Relaxed point defects in In21Li17O40 (P1)

Each is one defect in a periodic cell, named by the atoms that it adds and removes. Nearby atoms may have rearranged, and its site needn't be the most stable one. Unless it was free, the lattice is the bulk crystal's, which may come from another functional.

One O vacancy (In42Li34O79, charge +2), loosely relaxed in r2SCAN:
155
Lattice="-7.1779 9.6358 -0.0018 -7.5439 1.865 11.0119 9.4449 9.6383 0.0055" pbc="T T T"
O -3.709 8.049 0.046
O 4.639 8.115 0.025
In 9.416 9.662 0.02
In -3.009 13.022 0.279
In 5.203 13.212 0.273
In -0.053 6.735 0.555
In 1.113 16.361 0.568
O 0.684 11.614 0.692
O -0.475 1.975 0.776
Li -1.3 4.035 0.878
O 7.546 9.027 0.925
Li -0.166 13.642 0.872
O 3.698 5.442 0.969
O -0.641 8.852 0.998
O -4.65 5.453 1.073
O 3.466 12.441 1.252
O -4.873 12.503 1.28
In -5.233 7.474 1.409
In 3.064 7.454 1.368
In -1.241 10.908 1.689
O -1.612 6.017 1.832
O -0.471 15.772 1.824
O -2.977 3.207 1.916
Li 1.995 4.705 1.984
O -6.001 9.432 2.038
O 2.327 9.417 1.999
In 7.264 10.93 1.96
Li 3.059 14.338 1.992
O -1.764 12.942 2.076
O 1.24 6.644 2.303
O 2.356 16.344 2.315
Li -2.19 8.049 2.437
Li -1.103 17.724 2.361
In -6.294 11.548 2.531
In 1.905 11.54 2.486
In -2.242 14.95 2.736
In -3.368 5.269 2.801
O -2.701 10.046 2.97
O 5.649 10.097 2.978
Li 0.788 8.694 3.117
O -4.029 7.334 3.213
O 4.27 7.372 3.163
Li 4.801 12.131 3.2
O 1.436 13.527 3.2
O 0.281 3.834 3.285
Li -7.401 8.664 3.292
Li -3.364 12.143 3.342
O 0.084 10.782 3.431
In -0.332 5.876 3.598
O -8.099 10.759 3.636
In 0.785 15.555 3.599
In -4.49 9.322 3.849
In 3.78 9.355 3.808
O -4.965 4.459 3.982
O -3.864 14.156 3.958
Li -0.37 12.748 4.087
O 3.145 11.352 4.229
O -0.831 7.913 4.252
O -5.077 11.349 4.315
O 0.314 17.582 4.296
Li -1.311 3.094 4.445
Li -4.479 16.175 4.439
Li -5.558 6.5 4.527
O -1.015 14.811 4.533
O -2.13 5.115 4.578
In -1.464 9.968 4.721
In -9.807 9.935 4.834
O -6.14 8.548 5.045
O 2.148 8.583 5.048
In -5.615 13.386 4.987
In 2.662 13.374 4.959
Li -2.599 7.117 5.29
Li -1.49 16.794 5.269
O -3.046 2.299 5.448
O 0.924 5.78 5.409
O -1.976 11.96 5.369
O 2.024 15.407 5.388
Li -6.827 10.562 5.478
Li 1.561 10.587 5.539
O -2.191 18.821 5.636
O -3.246 9.153 5.696
In -2.616 14.005 5.731
In -3.76 4.311 5.804
In -7.901 7.749 6.091
In 0.401 7.778 6.053
Li -3.856 11.206 6.171
O -7.293 12.583 6.186
O 1.035 12.561 6.203
Li 4.556 11.223 6.35
O -3.136 16.004 6.433
O -4.264 6.347 6.451
Li -0.784 4.983 6.621
O -8.543 9.782 6.612
O -0.285 9.808 6.566
Li 0.34 14.614 6.574
O -5.565 3.534 6.702
O -4.384 13.199 6.754
In -3.77 18.043 6.841
In -4.908 8.391 6.86
O -1.24 6.966 7.237
In -0.737 11.866 7.193
In -9.03 11.831 7.274
Li -4.969 15.265 7.279
O -0.097 16.617 7.289
Li -5.988 5.577 7.447
Li -1.966 8.884 7.481
O -5.319 10.441 7.502
O -1.395 13.882 7.483
O -2.53 4.213 7.569
O 2.934 10.425 7.563
O -6.67 7.649 7.891
Li -10.056 8.981 7.86
In -6.07 12.463 7.948
O -5.551 17.287 7.864
In 2.264 12.485 7.966
In -1.875 15.834 8.247
In -2.995 6.189 8.275
Li 1.048 9.595 8.416
O -10.654 11.058 8.429
Li -7.292 9.579 8.456
O -2.342 11.259 8.498
Li -3.113 13.125 8.495
O -7.451 4.861 8.612
O -3.649 8.254 8.634
O -6.322 14.507 8.557
O -2.619 17.833 8.676
Li -11.052 13.083 9.032
In -7.212 16.4 9.046
In -8.339 6.758 9.067
O -7.699 11.477 9.07
O 0.566 11.55 9.099
In -12.424 10.229 9.302
In -4.105 10.254 9.273
O -4.58 5.418 9.49
O -3.388 14.877 9.472
Li -4.354 17.184 9.638
O -6.013 2.636 9.798
Li -5.332 7.455 9.764
O -8.809 8.833 9.766
O -0.38 8.814 9.768
O -4.887 12.261 9.764
O -10.162 6.193 10.118
In -1.153 10.711 10.137
O -8.987 15.873 10.12
In -9.531 10.884 10.265
In -5.243 14.337 10.427
In -6.356 4.729 10.465
O -5.774 9.484 10.58
O -4.668 19.159 10.621
Li -2.363 8.041 10.682
Li -10.591 8.092 10.697
O -5.925 16.315 10.808
O -7.14 6.669 10.851
O -9.911 12.877 10.89
In -6.441 11.497 11.005

One O vacancy (In42Li34O79), loosely relaxed in r2SCAN:
155
Lattice="-7.1779 9.6358 -0.0018 -7.5439 1.865 11.0119 9.4449 9.6383 0.0055" pbc="T T T"
O -3.69 8.045 0.038
In -7.181 9.639 0.012
O 4.626 8.089 0.067
In -3.004 13.025 0.278
In 5.337 12.989 0.31
In 1.083 16.373 0.535
In -0.048 6.749 0.557
O -0.422 1.992 0.68
O 0.694 11.616 0.708
Li -1.258 4.026 0.947
Li -0.168 13.665 0.91
O 3.665 5.422 0.988
O -0.641 8.867 0.993
O 4.815 15.033 0.973
O 0.591 18.413 1.073
O 3.462 12.446 1.297
O -4.859 12.47 1.329
In -5.248 7.429 1.368
In 3.067 7.449 1.387
In 6.979 10.9 1.586
In -1.24 10.905 1.7
O -1.618 6.085 1.831
O -0.487 15.683 1.806
Li 1.943 4.694 1.953
O -5.987 9.409 2.012
O 2.311 9.411 2.018
Li 3.11 14.319 1.962
O -2.878 3.327 2.149
O -1.786 12.926 2.074
O 1.231 6.661 2.316
O 2.385 16.247 2.294
Li -2.23 8.068 2.389
Li -1.071 17.689 2.417
In -6.438 11.535 2.506
In 1.917 11.527 2.512
In -3.398 5.309 2.773
In -2.265 14.922 2.754
Li -7.643 8.724 2.99
O -2.724 10.063 2.964
O 5.571 10.055 2.979
Li 0.766 8.711 3.132
Li -3.538 12.142 3.145
O 0.246 3.871 3.239
O -4.061 7.339 3.17
O 4.255 7.331 3.197
O 1.393 13.485 3.239
O -8.298 10.77 3.345
Li 4.878 12.137 3.317
O 0.072 10.765 3.446
In -0.36 5.905 3.601
In 0.782 15.527 3.574
In -4.55 9.333 3.802
In 3.78 9.334 3.837
Li -1.576 3.095 4.007
O -5.006 4.508 3.986
O -3.883 14.13 3.974
Li -0.358 12.72 4.139
O -0.834 7.935 4.273
O -5.195 11.342 4.273
O 3.14 11.343 4.282
O 0.286 17.555 4.25
Li -5.645 6.528 4.433
Li -4.489 16.163 4.446
O -1.023 14.796 4.549
O -2.159 5.191 4.588
In -9.793 9.972 4.708
In -1.502 9.972 4.749
In -5.661 13.37 4.967
In 2.654 13.378 4.97
O -6.138 8.554 5.071
O 2.163 8.56 5.063
Li -2.616 7.162 5.307
Li -1.472 16.797 5.283
O -3.097 2.323 5.392
O 0.9 5.776 5.406
O -1.955 11.947 5.436
O 2.006 15.412 5.38
O -3.315 9.178 5.622
Li -6.724 10.547 5.605
Li 1.575 10.576 5.604
In -2.627 13.979 5.747
O -2.146 18.798 5.666
In -3.768 4.347 5.79
In -7.908 7.77 6.05
In 0.393 7.785 6.068
Li -3.815 11.187 6.219
O -7.271 12.576 6.214
O 1.034 12.578 6.227
Li 4.547 11.216 6.319
O -4.248 6.356 6.483
O -8.547 9.811 6.511
O -3.137 15.983 6.463
Li -0.822 4.978 6.553
O -0.256 9.811 6.571
Li 0.346 14.617 6.567
O -5.559 3.556 6.704
O -4.4 13.188 6.74
In -4.884 8.396 6.863
In -3.761 18.025 6.864
In -9.032 11.835 7.203
In -0.715 11.848 7.248
O -1.219 6.972 7.277
Li -4.959 15.272 7.303
O -0.092 16.619 7.274
Li -5.991 5.603 7.423
O -5.311 10.442 7.52
O 2.978 10.435 7.529
O -1.406 13.867 7.513
O -2.527 4.215 7.551
Li -10.126 8.98 7.725
O -6.683 7.668 7.867
Li -1.704 8.977 7.909
O -5.556 17.293 7.86
In -6.059 12.477 7.968
In 2.285 12.493 7.978
In -2.975 6.2 8.285
In -1.851 15.819 8.282
O -10.629 11.061 8.399
Li -7.26 9.575 8.49
Li 1.043 9.6 8.511
O -2.32 11.186 8.496
O -7.42 4.882 8.604
Li -3.074 13.116 8.554
O -6.283 14.511 8.599
O -3.667 8.24 8.662
O -2.57 17.838 8.671
Li -11.043 13.084 9.017
In -8.316 6.774 9.068
O -7.692 11.481 9.059
O 0.626 11.529 9.098
In -7.181 16.407 9.065
In -12.399 10.23 9.284
In -4.075 10.244 9.296
O -4.562 5.405 9.499
O -3.373 14.918 9.512
O -0.489 8.891 9.746
O -5.971 2.624 9.788
Li -5.291 7.454 9.809
O -8.77 8.845 9.762
O -4.865 12.264 9.779
Li -4.151 17.114 9.836
O -10.109 6.196 10.128
O -8.973 15.882 10.132
In -9.513 10.883 10.24
In -1.207 11.023 10.341
In -6.339 4.719 10.475
In -5.202 14.352 10.465
O -5.772 9.499 10.586
O -4.636 19.123 10.569
Li -10.613 8.047 10.711
Li -2.258 8.1 10.707
O -5.93 16.326 10.828
O -7.081 6.69 10.857
O -9.898 12.877 10.883
In -6.435 11.507 11.011

One O vacancy (In42Li34O79, charge +1, atomic moments summing to 0.6 μB), loosely relaxed in r2SCAN:
155
Lattice="-7.1779 9.6358 -0.0018 -7.5439 1.865 11.0119 9.4449 9.6383 0.0055" pbc="T T T"
In -0.004 0.008 0.014
O -3.698 8.043 0.042
O 4.627 8.101 0.043
In -3.01 13.024 0.28
In 5.279 13.068 0.29
In -0.05 6.742 0.55
In 1.1 16.374 0.563
O -0.443 1.973 0.737
O 0.687 11.614 0.695
Li -1.28 4.041 0.902
Li -0.164 13.656 0.888
O 3.691 5.431 0.983
O -0.638 8.857 0.994
O 7.661 8.895 0.992
O 4.819 15.049 1.027
O 3.458 12.444 1.274
O -4.873 12.493 1.286
In -5.231 7.439 1.392
In 3.067 7.448 1.375
In -1.238 10.906 1.689
O -1.607 6.044 1.83
In 7.155 10.911 1.792
O -0.475 15.73 1.825
O -2.931 3.269 2.026
Li 1.979 4.695 1.972
O -5.98 9.415 2.026
O 2.321 9.411 2.005
Li 3.095 14.325 1.976
O -1.771 12.932 2.078
O 1.237 6.649 2.303
O 2.374 16.305 2.312
Li -2.191 8.045 2.419
Li -1.089 17.695 2.387
In -6.339 11.541 2.516
In 1.911 11.532 2.492
In -2.248 14.935 2.748
In -3.372 5.276 2.789
O -2.704 10.053 2.972
O 5.622 10.071 2.98
Li 0.785 8.692 3.122
O -4.031 7.33 3.2
O 4.263 7.349 3.181
Li -7.455 8.673 3.212
Li 4.823 12.132 3.238
O 1.416 13.507 3.22
O 0.281 3.848 3.269
Li -3.388 12.136 3.323
O 0.082 10.773 3.435
O -8.169 10.764 3.526
In -0.336 5.884 3.597
In 0.788 15.539 3.593
In -4.504 9.323 3.828
In 3.783 9.342 3.815
O -4.984 4.48 3.982
O -3.863 14.14 3.971
Li -0.355 12.741 4.109
O 3.146 11.344 4.247
Li -1.373 3.087 4.329
O -0.828 7.918 4.256
O -5.116 11.343 4.299
O 0.308 17.566 4.281
Li -5.583 6.497 4.495
O -1.013 14.801 4.544
Li -4.469 16.169 4.454
O -2.135 5.142 4.583
In -1.472 9.967 4.729
In -9.804 9.948 4.78
O -6.145 8.551 5.04
In -5.624 13.38 4.981
In 2.66 13.37 4.962
O 2.156 8.572 5.054
Li -2.609 7.121 5.284
Li -1.473 16.795 5.287
O -3.064 2.307 5.431
O 0.918 5.779 5.407
O -1.974 11.953 5.388
O 2.023 15.406 5.391
Li -6.827 10.561 5.47
Li 1.571 10.583 5.558
O -2.173 18.808 5.647
O -3.262 9.156 5.677
In -2.616 13.995 5.745
In -3.762 4.322 5.795
In -7.906 7.755 6.076
In 0.401 7.778 6.06
Li -3.844 11.203 6.204
O -7.292 12.581 6.181
O 1.034 12.558 6.205
Li 4.56 11.215 6.345
O -3.14 15.994 6.448
O -4.263 6.349 6.453
Li -0.793 4.984 6.605
O -8.542 9.793 6.566
O -0.277 9.805 6.561
Li 0.345 14.61 6.577
O -5.561 3.541 6.701
O -4.391 13.194 6.751
In -4.906 8.396 6.852
In -3.765 18.035 6.851
O -1.235 6.969 7.247
In -9.031 11.831 7.248
In -0.729 11.855 7.216
Li -4.962 15.263 7.299
O -0.101 16.621 7.28
Li -5.997 5.583 7.417
O -5.316 10.441 7.511
O 2.962 10.428 7.544
O -1.391 13.875 7.492
O -2.529 4.214 7.559
Li -1.921 8.914 7.569
Li -10.071 8.977 7.821
O -6.675 7.656 7.878
O -5.554 17.294 7.869
In -6.069 12.469 7.95
In 2.272 12.481 7.967
In -2.992 6.193 8.277
In -1.869 15.823 8.269
O -10.642 11.056 8.416
Li -7.273 9.581 8.466
Li 1.016 9.595 8.462
O -2.338 11.223 8.483
Li -3.097 13.11 8.541
O -7.441 4.866 8.599
O -3.664 8.246 8.631
O -6.315 14.513 8.57
O -2.602 17.831 8.675
Li -11.058 13.082 9.029
In -8.334 6.762 9.064
O -7.698 11.481 9.06
O 0.6 11.534 9.091
In -7.209 16.418 9.057
In -12.412 10.225 9.293
In -4.09 10.249 9.283
O -4.574 5.41 9.49
O -3.382 14.882 9.486
Li -4.297 17.177 9.701
O -5.99 2.63 9.788
Li -5.333 7.451 9.758
O -8.792 8.84 9.755
O -0.437 8.86 9.775
O -4.883 12.264 9.764
O -10.135 6.192 10.119
O -8.987 15.875 10.122
In -1.172 10.858 10.236
In -9.522 10.882 10.257
In -5.227 14.35 10.44
In -6.354 4.724 10.461
O -5.775 9.489 10.578
O -4.647 19.135 10.6
Li -10.621 8.059 10.709
Li -2.304 8.073 10.688
O -7.116 6.679 10.844
O -5.936 16.325 10.816
O -9.907 12.876 10.887
In -6.434 11.501 11.006
